Relaxed structures: F-43m GaN(110) on Ia-3 Gd2O3(110)

6 cells of GaN(110) on 1 of Gd2O3(110), with [1-14] along [1-1-1]; the film is strained by −2.7% and −2.7% in the plane and +1.7% along its normal. The learned potential PET-MAD placed the film on the substrate, for up to three pairs of terminations. DFT then relaxed up to 6 Å on each side of the interface, with the rest of the substrate held and the rest of the film rigid, and the same atoms of each slab alone.

The interface (72 Ga, 40 Gd, 72 N and 60 O atoms), relaxed in r2SCAN+rVV10:
244
Lattice="9.281 0 0 -3.0936 8.7502 0 0 0 50.4" pbc="T T F"
O 0.876 4.303 6.743
O 3.855 2.333 6.809
Gd 4.344 0.209 6.942
O 6.716 5.975 6.974
O 2.48 7.079 7.022
Gd 1.564 2.264 7.117
Gd 4.66 6.597 7.132
O 2.286 0.023 7.343
O -0.645 2.017 7.314
Gd -1.237 4.229 7.279
Gd 1.751 5.41 8.436
O 5.322 0.85 8.725
O 4.087 5.288 8.713
Gd -1.749 7.345 8.727
O 5.312 7.934 8.65
Gd 4.469 3.035 8.818
O 6.683 3.417 8.948
Gd 7.563 1.28 9.049
O 2.132 3.162 9.017
O -0.466 5.474 8.961
O 2.097 6.539 10.441
O -0.739 8.64 10.361
Gd 4.433 6.73 10.486
O -0.471 2.337 10.619
Gd 4.632 0 10.712
Gd -1.538 4.38 10.7
O 6.663 6.421 10.76
Gd 1.75 2.035 10.926
O 4.095 2.215 10.935
O 6.93 0.077 11.018
Gd -1.353 7.519 12.3
O 6.676 3.268 12.372
O 4.104 5.64 12.384
Gd 7.928 1.368 12.538
O -0.489 5.319 12.466
Gd 1.741 5.743 12.538
O 2.084 3.5 12.609
O 0.856 0.821 12.704
O 0.856 7.937 12.691
Gd 4.447 3.418 12.775
O 3.95 8.743 14.113
Gd 7.54 4.512 14.194
O -2.355 6.801 14.207
O 3.833 1.873 14.338
Gd 1.547 2.188 14.432
Gd 4.641 6.563 14.432
O -0.739 2.502 14.527
O 2.355 6.324 14.657
Gd 1.741 8.613 14.67
O 5.331 4.383 14.752
Gd 7.928 0.957 16.089
O 2.238 3.554 16.16
O -0.856 5.189 16.173
O 1.01 0.875 16.255
Gd 4.447 3.007 16.327
Gd -1.741 7.382 16.327
O 0.489 7.807 16.398
O 5.699 1.107 16.493
O 5.177 7.485 16.48
Gd 1.353 5.606 16.564
O 5.448 4.3 17.902
O 8.271 2.14 17.996
Gd 1.353 2.325 17.983
O 2.605 6.7 18.127
Gd 4.641 0 18.221
Gd -1.547 4.375 18.221
O 3.582 2.05 18.315
O -2.083 6.61 18.446
O 0.739 4.45 18.54
Gd 4.835 6.426 18.459
Gd 4.843 3.165 19.874
O 0.473 7.64 19.947
O 5.712 0.946 20.006
O 0.999 1.287 19.978
Gd 7.909 1.404 20.122
Gd 1.747 5.734 20.112
O 5.204 7.918 20.147
O 3.948 5.232 20.203
O 7.09 3.617 20.324
Gd -1.746 7.833 20.32
O 3.75 2.301 21.626
Gd 4.464 0.099 21.767
O 0.926 4.394 21.771
Gd 1.567 2.228 21.999
O 6.889 6.337 21.955
Gd 4.565 6.619 21.973
O 2.358 6.878 22.061
O -0.681 1.977 22.257
Gd -1.321 4.362 22.31
O 2.179 0.046 22.425
O 4.07 4.878 23.078
O 5.751 0.972 23.357
Gd 4.525 2.861 23.66
Gd 1.996 5.332 23.671
O 6.647 3.51 23.84
Gd -1.972 7.453 23.8
O -0.2 5.957 23.97
Gd 7.719 1.497 24.108
O 5.002 7.742 24.125
O 1.966 3.058 24.176
N 0.432 0.993 25.804
Ga 1.036 2.821 25.811
N 3.475 5.433 25.844
Ga 4.053 7.255 25.752
N -0.594 3.762 25.888
Ga -0.345 5.614 25.854
N 2.417 8.213 25.906
N 4.489 2.536 26.013
N -1.688 6.914 26.055
Ga 4.935 4.351 26.194
Ga 5.74 1.225 26.254
Ga -1.258 8.685 26.367
N 0.843 6.067 27.449
Ga 8.67 0.659 27.475
N 7.083 1.72 27.526
N 1.95 3.22 27.513
Ga 7.698 3.539 27.473
Ga 2.467 5.069 27.466
N 5.016 7.588 27.481
Ga 1.471 7.85 27.52
Ga 3.498 2.178 27.626
N 6.132 4.673 27.588
Ga 6.582 6.522 27.603
N 3.065 0.319 27.673
N 0.396 1.022 29.123
Ga 0.936 2.869 29.122
N -0.652 3.923 29.149
N 3.486 5.395 29.125
Ga -0.1 5.752 29.122
Ga 4.034 7.234 29.114
Ga 6.101 1.375 29.193
N 4.55 2.494 29.204
Ga 5.076 4.326 29.198
N -1.661 6.865 29.197
N 2.448 8.295 29.162
Ga -1.118 8.691 29.248
N 2.995 0.305 30.809
Ga 8.682 0.669 30.759
N 7.11 1.753 30.779
Ga 3.519 2.142 30.79
N 1.937 3.211 30.757
Ga 7.655 3.589 30.767
N 6.079 4.676 30.79
Ga 2.49 5.049 30.753
N 0.903 6.12 30.752
Ga 6.61 6.509 30.79
N 5.031 7.587 30.754
Ga 1.465 7.948 30.775
N 0.398 1.025 32.387
Ga 6.1 1.401 32.387
N 4.523 2.483 32.387
Ga 0.944 2.86 32.387
N -0.633 3.942 32.387
Ga 5.069 4.318 32.387
N 3.492 5.4 32.387
Ga -0.087 5.776 32.387
N -1.664 6.859 32.387
Ga 4.038 7.235 32.387
N 2.461 8.317 32.387
Ga -1.119 8.693 32.387
N 2.976 0.296 34.004
Ga 8.678 0.672 34.004
N 7.101 1.754 34.004
Ga 3.522 2.13 34.004
N 1.945 3.213 34.004
Ga 7.647 3.589 34.004
N 6.07 4.671 34.004
Ga 2.491 5.047 34.004
N 0.914 6.129 34.004
Ga 6.616 6.505 34.004
N 5.039 7.588 34.004
Ga 1.46 7.964 34.004
N 0.398 1.025 35.62
Ga 6.1 1.401 35.621
N 4.523 2.483 35.62
Ga 0.944 2.86 35.621
N -0.633 3.942 35.62
Ga 5.069 4.318 35.621
N 3.492 5.4 35.62
Ga -0.087 5.776 35.621
N -1.664 6.859 35.62
Ga 4.038 7.235 35.621
N 2.461 8.317 35.62
Ga -1.119 8.693 35.621
N 2.976 0.296 37.237
Ga 8.678 0.672 37.238
N 7.101 1.754 37.237
Ga 3.522 2.13 37.238
N 1.945 3.213 37.237
Ga 7.647 3.589 37.238
N 6.07 4.671 37.237
Ga 2.491 5.047 37.238
N 0.914 6.129 37.237
Ga 6.616 6.505 37.238
N 5.039 7.588 37.237
Ga 1.46 7.964 37.238
N 0.398 1.025 38.854
Ga 6.1 1.401 38.855
N 4.523 2.483 38.854
Ga 0.944 2.86 38.855
N -0.633 3.942 38.854
Ga 5.069 4.318 38.855
N 3.492 5.4 38.854
Ga -0.087 5.776 38.855
N -1.664 6.859 38.854
Ga 4.038 7.235 38.855
N 2.461 8.317 38.854
Ga -1.119 8.693 38.855
Ga 8.67 0.67 40.448
Ga 3.514 2.128 40.448
Ga 7.638 3.586 40.448
Ga 2.482 5.045 40.448
Ga 6.607 6.503 40.448
Ga 1.451 7.962 40.448
N 2.968 0.293 40.473
N 7.093 1.751 40.473
N 1.937 3.21 40.473
N 6.061 4.668 40.473
N 0.905 6.126 40.473
N 5.03 7.585 40.473
N 0.403 1.026 42.076
Ga 6.09 1.397 42.121
N 4.528 2.485 42.076
Ga 0.934 2.856 42.121
N -0.628 3.943 42.076
Ga 5.059 4.314 42.121
N 3.496 5.402 42.076
Ga -0.097 5.773 42.121
N -1.66 6.86 42.076
Ga 4.028 7.231 42.121
N 2.465 8.318 42.076
Ga -1.128 8.689 42.121
Ga 8.482 0.604 43.5
Ga 3.326 2.062 43.5
Ga 7.451 3.521 43.5
Ga 2.295 4.979 43.5
Ga 6.419 6.437 43.5
Ga 1.263 7.896 43.5
N 2.958 0.291 43.743
N 7.083 1.749 43.743
N 1.927 3.208 43.743
N 6.052 4.666 43.743
N 0.896 6.124 43.743
N 5.021 7.583 43.743

The strained slab of F-43m GaN(110) alone (72 Ga and 72 N atoms), relaxed in r2SCAN+rVV10:
144
Lattice="9.281 0 0 -3.0936 8.7502 0 0 0 32" pbc="T T F"
N 0.38 1.076 7.065
N 4.505 2.535 7.065
N -0.651 3.993 7.065
N 3.474 5.452 7.065
N -1.683 6.91 7.065
N 2.442 8.368 7.065
Ga 5.908 1.39 7.302
Ga 0.752 2.849 7.302
Ga 4.876 4.307 7.302
Ga -0.28 5.765 7.302
Ga 3.845 7.224 7.302
Ga -1.311 8.682 7.302
N 2.985 0.357 8.732
Ga 8.673 0.727 8.691
N 7.11 1.816 8.732
Ga 3.517 2.186 8.691
N 1.954 3.274 8.732
Ga 7.642 3.644 8.692
N 6.079 4.732 8.732
Ga 2.485 5.103 8.692
N 0.922 6.191 8.732
Ga 6.61 6.561 8.691
N 5.047 7.649 8.732
Ga 1.454 8.019 8.691
N 0.394 1.082 10.341
N 4.519 2.54 10.341
N -0.637 3.999 10.341
N 3.487 5.457 10.341
N -1.669 6.916 10.341
N 2.456 8.374 10.341
Ga 1.971 -0.001 10.36
Ga 6.096 1.458 10.36
Ga 0.94 2.916 10.36
Ga 5.065 4.374 10.36
Ga -0.091 5.833 10.36
Ga 4.034 7.291 10.36
N 2.979 0.356 11.962
Ga 8.681 0.731 11.956
N 7.103 1.814 11.962
Ga 3.525 2.19 11.956
N 1.947 3.273 11.962
Ga 7.649 3.648 11.956
N 6.072 4.731 11.962
Ga 2.493 5.106 11.956
N 0.916 6.189 11.962
Ga 6.618 6.565 11.956
N 5.041 7.648 11.962
Ga 1.462 8.023 11.956
Ga 1.975 0.003 13.572
N 0.399 1.085 13.572
Ga 6.1 1.461 13.572
N 4.524 2.543 13.572
Ga 0.944 2.919 13.572
N -0.632 4.001 13.572
Ga 5.069 4.378 13.572
N 3.492 5.46 13.572
Ga -0.087 5.836 13.572
N -1.664 6.918 13.572
Ga 4.038 7.294 13.572
N 2.461 8.377 13.572
N 2.977 0.355 15.188
Ga 8.678 0.732 15.189
N 7.102 1.814 15.188
Ga 3.522 2.19 15.189
N 1.946 3.272 15.188
Ga 7.647 3.648 15.189
N 6.07 4.731 15.188
Ga 2.491 5.107 15.189
N 0.914 6.189 15.188
Ga 6.616 6.565 15.189
N 5.039 7.647 15.188
Ga 1.46 8.024 15.189
Ga 1.975 0.003 16.805
N 0.399 1.085 16.805
Ga 6.1 1.461 16.805
N 4.524 2.543 16.805
Ga 0.944 2.919 16.805
N -0.632 4.001 16.805
Ga 5.069 4.378 16.805
N 3.492 5.46 16.805
Ga -0.087 5.836 16.805
N -1.664 6.918 16.805
Ga 4.038 7.294 16.805
N 2.461 8.377 16.805
N 2.977 0.355 18.422
Ga 8.678 0.732 18.422
N 7.102 1.814 18.422
Ga 3.522 2.19 18.422
N 1.946 3.272 18.422
Ga 7.647 3.648 18.422
N 6.07 4.731 18.422
Ga 2.491 5.107 18.422
N 0.914 6.189 18.422
Ga 6.616 6.565 18.422
N 5.039 7.647 18.422
Ga 1.46 8.024 18.422
Ga 1.975 0.003 20.039
N 0.399 1.085 20.039
Ga 6.1 1.461 20.039
N 4.524 2.543 20.039
Ga 0.944 2.919 20.039
N -0.632 4.001 20.039
Ga 5.069 4.378 20.039
N 3.492 5.46 20.039
Ga -0.087 5.836 20.039
N -1.664 6.918 20.039
Ga 4.038 7.294 20.039
N 2.461 8.377 20.039
Ga 8.67 0.729 21.633
Ga 3.514 2.188 21.633
Ga 7.639 3.646 21.633
Ga 2.483 5.104 21.633
Ga 6.608 6.563 21.633
Ga 1.452 8.021 21.633
N 2.968 0.353 21.657
N 7.093 1.811 21.657
N 1.937 3.269 21.657
N 6.062 4.728 21.657
N 0.906 6.186 21.657
N 5.031 7.644 21.657
N 0.403 1.086 23.261
Ga 6.091 1.457 23.305
N 4.528 2.545 23.261
Ga 0.934 2.916 23.305
N -0.628 4.003 23.261
Ga 5.059 4.374 23.305
N 3.497 5.461 23.261
Ga -0.097 5.832 23.305
N -1.659 6.92 23.261
Ga 4.028 7.291 23.305
N 2.465 8.378 23.261
Ga -1.128 8.749 23.305
Ga 8.482 0.664 24.685
Ga 3.326 2.122 24.685
Ga 7.451 3.58 24.685
Ga 2.295 5.039 24.685
Ga 6.42 6.497 24.685
Ga 1.264 7.955 24.685
N 2.959 0.35 24.928
N 7.083 1.809 24.928
N 1.927 3.267 24.928
N 6.052 4.726 24.928
N 0.896 6.184 24.928
N 5.021 7.642 24.928

The interface (72 Ga, 40 Gd, 72 N and 60 O atoms), relaxed in r2SCAN+rVV10:
244
Lattice="9.281 0 0 -3.0936 8.7502 0 0 0 50.4" pbc="T T F"
O 5.227 0.868 6.771
Gd 1.771 5.185 6.843
O 5.501 8.121 6.811
O 3.972 5.198 6.889
Gd 4.447 2.975 7.038
O -0.416 5.6 7.001
Gd -1.784 7.336 7.042
O 2.098 3.131 7.115
Gd 7.387 1.198 7.194
O 6.569 3.303 7.177
Gd 4.451 6.703 8.39
O -0.764 8.646 8.37
O 2.084 6.516 8.512
Gd -1.507 4.33 8.627
O -0.491 2.303 8.663
Gd 1.518 8.736 8.691
O 6.686 6.398 8.798
O 6.862 0.111 9.036
Gd 1.705 2.024 8.971
O 4.056 2.179 9.038
O 6.68 3.291 10.434
O 4.108 5.671 10.412
Gd -1.333 7.495 10.393
O -0.475 5.331 10.523
Gd 7.919 1.392 10.6
Gd 1.743 5.739 10.609
O 2.074 3.516 10.671
O 0.865 0.794 10.772
Gd 4.456 3.443 10.83
O 0.834 7.917 10.756
O 3.95 8.743 12.12
Gd 7.54 4.512 12.202
O -2.355 6.801 12.214
O 3.833 1.873 12.345
Gd 1.547 2.188 12.44
Gd 4.641 6.563 12.44
O -0.739 2.502 12.534
O 2.355 6.324 12.664
Gd 1.741 8.613 12.677
O 5.331 4.383 12.759
Gd 7.928 0.957 14.096
O 2.238 3.554 14.168
O -0.856 5.189 14.181
O 1.01 0.875 14.262
Gd 4.447 3.007 14.334
Gd -1.741 7.382 14.334
O 0.489 7.807 14.406
O 5.699 1.107 14.5
O 5.177 7.485 14.487
Gd 1.353 5.606 14.572
O 5.448 4.3 15.909
O 8.271 2.14 16.003
Gd 1.353 2.325 15.991
O 2.605 6.7 16.134
Gd 4.641 0 16.228
Gd -1.547 4.375 16.228
O 3.582 2.05 16.323
O 0.739 4.45 16.548
Gd 4.835 6.426 16.466
O -2.083 6.61 16.453
Gd 4.835 3.144 17.885
O 1.01 1.265 17.97
O 0.489 7.643 17.957
O 5.699 0.943 18.051
Gd 7.928 1.368 18.123
Gd 1.741 5.743 18.123
O 5.177 7.875 18.195
O 7.043 3.562 18.276
O 3.95 5.196 18.289
Gd -1.741 7.794 18.36
O 0.877 4.372 19.718
Gd 4.442 0.147 19.788
O 3.846 2.463 19.819
O 6.939 6.203 19.889
Gd 1.574 2.184 19.977
Gd 4.638 6.551 19.999
O 8.569 1.97 20.229
Gd -1.313 4.212 20.236
O 2.357 6.88 20.157
O -0.887 8.733 20.24
O 5.375 0.949 21.672
O 5.402 7.925 21.736
O 4.165 5.227 21.802
Gd 1.819 5.309 21.764
Gd -1.706 7.321 21.836
Gd 4.439 2.994 21.986
O 2.1 3.029 22.074
O 6.731 3.455 22.102
O -0.439 5.451 22.098
Gd 7.571 1.27 22.202
O -0.517 8.696 22.936
Gd 4.497 6.824 23.499
O 2.259 6.478 23.611
Gd -1.483 4.432 23.746
Gd 1.611 8.645 23.674
O 6.834 0.082 23.77
Gd 1.76 1.691 23.806
O -0.401 2.3 23.99
O 6.673 6.335 24.096
O 3.916 2.073 24.191
N 1.705 3.643 25.777
Ga 0.052 2.738 25.926
Ga 3.448 2.892 25.883
N 4.909 4.037 25.893
Ga 6.499 7.104 25.879
N -1.347 8.341 25.86
N 7.885 3.895 26.021
N 4.833 7.928 25.957
N 1.694 8.213 26.012
Ga 6.324 2.922 26.229
Ga 3.19 7.164 26.204
Ga 0.117 7.289 26.223
Ga 7.925 0.397 27.443
Ga 1.706 4.737 27.405
Ga 1.744 0.594 27.499
N 0.125 1.593 27.489
N 6.398 1.592 27.55
N 3.309 1.713 27.493
Ga 4.871 4.976 27.547
N 0.214 5.965 27.549
Ga 4.802 0.561 27.581
Ga -1.36 4.904 27.623
N 3.209 5.908 27.597
N 6.44 6.058 27.555
Ga 0.166 2.649 29.136
Ga 3.289 2.724 29.136
N 1.701 3.785 29.121
N 4.852 3.837 29.15
Ga 6.393 7.112 29.149
N -1.331 8.235 29.13
N 4.802 8.175 29.147
Ga 6.379 2.683 29.192
N 7.923 3.797 29.193
Ga 3.257 7.041 29.188
Ga 0.196 7.071 29.18
N 1.733 8.2 29.171
Ga 1.722 4.849 30.74
Ga 1.744 0.512 30.765
Ga 4.819 0.508 30.779
Ga 7.916 0.485 30.757
N 0.18 1.612 30.764
N 3.285 1.647 30.756
N 6.373 1.616 30.779
Ga -1.365 4.88 30.78
Ga 4.838 4.882 30.768
N 0.187 5.997 30.768
N 3.269 5.979 30.781
N 6.38 6.02 30.759
Ga 0.185 2.688 32.38
Ga 3.278 2.688 32.38
Ga 6.372 2.688 32.38
N 1.732 3.814 32.38
N 4.826 3.814 32.38
N 7.92 3.814 32.38
Ga 0.184 7.063 32.38
Ga 3.278 7.063 32.38
Ga 6.372 7.063 32.38
N -1.361 8.189 32.38
N 1.732 8.189 32.38
N 4.826 8.189 32.38
Ga 1.731 0.5 33.997
Ga 4.825 0.5 33.997
Ga 7.919 0.5 33.997
N 0.185 1.626 33.997
N 3.279 1.626 33.997
N 6.373 1.626 33.997
Ga -1.362 4.875 33.997
Ga 1.731 4.875 33.997
Ga 4.825 4.875 33.997
N 0.185 6.001 33.997
N 3.279 6.001 33.997
N 6.373 6.001 33.997
Ga 0.185 2.688 35.614
Ga 3.278 2.688 35.614
Ga 6.372 2.688 35.614
N 1.732 3.814 35.614
N 4.826 3.814 35.614
N 7.92 3.814 35.614
Ga 0.184 7.063 35.614
Ga 3.278 7.063 35.614
Ga 6.372 7.063 35.614
N -1.361 8.189 35.614
N 1.732 8.189 35.614
N 4.826 8.189 35.614
Ga 1.731 0.5 37.231
Ga 4.825 0.5 37.231
Ga 7.919 0.5 37.231
N 0.185 1.626 37.23
N 3.279 1.626 37.23
N 6.373 1.626 37.23
Ga -1.362 4.875 37.231
Ga 1.731 4.875 37.231
Ga 4.825 4.875 37.231
N 0.185 6.001 37.23
N 3.279 6.001 37.23
N 6.373 6.001 37.23
Ga 0.185 2.688 38.848
Ga 3.278 2.688 38.848
Ga 6.372 2.688 38.848
N 1.732 3.814 38.847
N 4.826 3.814 38.847
N 7.92 3.814 38.847
Ga 0.184 7.063 38.848
Ga 3.278 7.063 38.848
Ga 6.372 7.063 38.848
N -1.361 8.189 38.847
N 1.732 8.189 38.847
N 4.826 8.189 38.847
Ga 1.731 0.509 40.441
Ga 4.824 0.509 40.441
Ga 7.918 0.509 40.441
Ga -1.363 4.884 40.441
Ga 1.731 4.884 40.441
Ga 4.824 4.884 40.441
N 0.185 1.635 40.466
N 3.279 1.635 40.466
N 6.373 1.635 40.466
N 0.185 6.01 40.466
N 3.279 6.01 40.466
N 6.373 6.01 40.466
Ga 0.185 2.698 42.114
Ga 3.278 2.698 42.114
Ga 6.372 2.698 42.114
N 1.732 3.809 42.069
N 4.826 3.809 42.069
N 7.92 3.809 42.069
Ga 0.185 7.073 42.114
Ga 3.278 7.073 42.114
Ga 6.372 7.073 42.114
N -1.361 8.184 42.069
N 1.732 8.184 42.069
N 4.826 8.184 42.069
Ga 1.73 0.708 43.493
Ga 4.824 0.708 43.493
Ga 7.917 0.708 43.493
Ga -1.364 5.083 43.493
Ga 1.73 5.083 43.493
Ga 4.824 5.083 43.493
N 0.184 1.645 43.736
N 3.278 1.645 43.736
N 6.371 1.645 43.736
N 0.184 6.02 43.736
N 3.278 6.02 43.736
N 6.371 6.02 43.736
